Relaxed crystal structures

Tl3SbTe3 (R3m), relaxed in r2SCAN+rVV10:
{"group": "R3m", "cell": {"a": 10.839, "c": 7.315}, "sites": [["Tl", "9b", 0.1947, -0.1947, 0.23], ["Sb", "3a", 0, 0, -0.0743], ["Te", "9b", 0.2018, -0.2018, 0.7709]]}

Tl3SbTe4 (I-43m), relaxed in r2SCAN+rVV10:
{"group": "I-43m", "cell": {"a": 8.195}, "sites": [["Tl", "6b", 0, 0.5, 0.5], ["Sb", "2a", 0, 0, 0], ["Te", "8c", 0.1953, 0.1953, 0.1953]]}

Na2TlSbTe4 (I-42m), relaxed in r2SCAN+rVV10:
{"group": "I-42m", "cell": {"a": 7.861, "c": 8.45}, "sites": [["Na", "4c", 0, 0.5, 0], ["Tl", "2b", 0, 0, 0.5], ["Sb", "2a", 0, 0, 0], ["Te", "8i", 0.205, 0.205, 0.1803]]}

TlHgSbTe3 (Cmcm), relaxed in r2SCAN+rVV10:
{"group": "Cmcm", "cell": {"a": 4.5, "b": 14.667, "c": 11.582}, "sites": [["Tl", "4c", 0, 0.755, 0.25], ["Hg", "4c", 0, 0.4511, 0.25], ["Sb", "4a", 0, 0, 0], ["Te", "4c", 0, 0.0762, 0.25], ["Te", "8f", 0, 0.3573, 0.04]]}

TlHgSbTe3 (Cc), relaxed in r2SCAN+rVV10:
{"group": "Cc", "cell": {"a": 4.615, "b": 14.511, "c": 11.675, "beta": 89.28}, "sites": [["Tl", "4a", 0, 0.754, 0.25], ["Hg", "4a", 0.0111, 0.449, 0.2628], ["Sb", "4a", 0.0088, 0.0117, 0.0176], ["Te", "4a", -0.0248, 0.0765, 0.2541], ["Te", "4a", -0.0772, 0.3628, 0.0502], ["Te", "4a", -0.0694, 0.3477, 0.4641]]}

TlCdSbTe3 (Cc), relaxed in r2SCAN+rVV10:
{"group": "Cc", "cell": {"a": 4.549, "b": 14.73, "c": 11.683, "beta": 89.81}, "sites": [["Tl", "4a", 0, 0.7593, 0.25], ["Cd", "4a", -0.002, 0.4593, 0.2728], ["Sb", "4a", 0.0169, 0.0139, 0.0272], ["Te", "4a", -0.0138, 0.0791, 0.2623], ["Te", "4a", -0.0474, 0.3667, 0.0626], ["Te", "4a", -0.0433, 0.3492, 0.4681]]}

TlSbTe2 (C2/c), relaxed in r2SCAN+rVV10:
{"group": "C2/c", "cell": {"a": 9.369, "b": 9.257, "c": 7.815, "beta": 123.97}, "sites": [["Tl", "4e", 0, 0.1306, 0.25], ["Sb", "4e", 0, 0.5855, 0.25], ["Te", "8f", 0.2281, 0.3942, 0.2282]]}

TlSbTe2 (C2/m), relaxed in r2SCAN+rVV10:
{"group": "C2/m", "cell": {"a": 12.563, "b": 4.365, "c": 9.693, "beta": 88.87}, "sites": [["Tl", "4i", 0.3927, 0, 0.3746], ["Sb", "4i", 0.3556, 0, 0.8627], ["Te", "4i", 0.1325, 0, 0.8963], ["Te", "4i", 0.1339, 0, 0.3496]]}

CsHgSbTe3 (Cc), relaxed in r2SCAN+rVV10:
{"group": "Cc", "cell": {"a": 4.526, "b": 16.402, "c": 11.832, "beta": 89.83}, "sites": [["Cs", "4a", 0, 0.7485, 0.25], ["Hg", "4a", 0.0102, 0.4469, 0.2546], ["Sb", "4a", 0.0203, 0.0057, 0.0074], ["Te", "4a", 0.0046, 0.0582, 0.2427], ["Te", "4a", -0.0052, 0.3758, 0.0383], ["Te", "4a", -0.0034, 0.3693, 0.4642]]}
